Tetragonal Cs4F2ICl from first principles

This crystal was modelled from Cs2FBr (P4/mbm; itself a randomly generated crystal) by replacing Br by I, then replacing 50% of the I by Cl in an ordered pattern, then rearranging the Cl and I atoms into a pattern of space group P4/mbm.

Method
VASP relaxed the cell in PBEsol, with PBE PAW potentials (F, Cl, I, Cs_sv), a 520 eV cutoff, Gaussian smearing of 0.02 eV. That geometry also served for the hybrid PBE0@PBE (GPAW).

Computing times, on virtual CPUs of a shared server
Method | k-points | One run
PBEsol (VASP) | 3×3×3 | not given
r2SCAN (Quantum ESPRESSO) | 3×3×3 | 4.5 min on 8 CPUs
PBE0@PBE (GPAW) | 2×2×2 | not given
One run is the wall time to compute the 16-atom cell from scratch, at fixed geometry with those k-points, plus any analysis of its bands, orbitals and charges, which differs between methods.

A machine-learned potential finds that this structure, once disturbed, distorts and gains at least 36 meV per atom. Spin-orbit coupling is left out of the properties listed below, though the crystal holds I. The formation energy's elemental references include the I2 molecule.

Structure
The crystal is tetragonal (P4/mbm). Its primitive cell in fractional coordinates:
a, b, c = 8.104, 8.369, 8.369 Å; α, β, γ = 90°, 90°, 90°
F 0 0.5 0
F 0.5 0.5 0
F 0 0 0.5
F 0.5 0 0.5
Cl 0 0 0
Cl 0 0.5 0.5
I 0.5 0 0
I 0.5 0.5 0.5
Cs 0.7577 0.1695 0.6695
Cs 0.2423 0.1695 0.6695
Cs 0.7577 0.6695 0.8305
Cs 0.2423 0.6695 0.8305
Cs 0.7577 0.3305 0.1695
Cs 0.2423 0.3305 0.1695
Cs 0.7577 0.8305 0.3305
Cs 0.2423 0.8305 0.3305

Stability
At 0 K, the machine-learned potential SevenNet-l3i5 finds a vibration that is very soft or unstable. In PBEsol another ordering, of space group P4/m, lies 10 meV/atom lower.

Properties
Property | Method and value
Band gap (eV) | PBEsol gives 3.87, PBE0@PBE gives 5.85
Formation energy (eV/atom) | PBEsol gives −2.185
Volume per atom (Å³) | PBEsol gives 35.47

In PBEsol the gap is direct in this ordered cell; the valence edge is mainly I p and Cl p. The machine-learned potential SevenNet-l3i5 disagrees on the volume per atom, giving 38.89 Å³.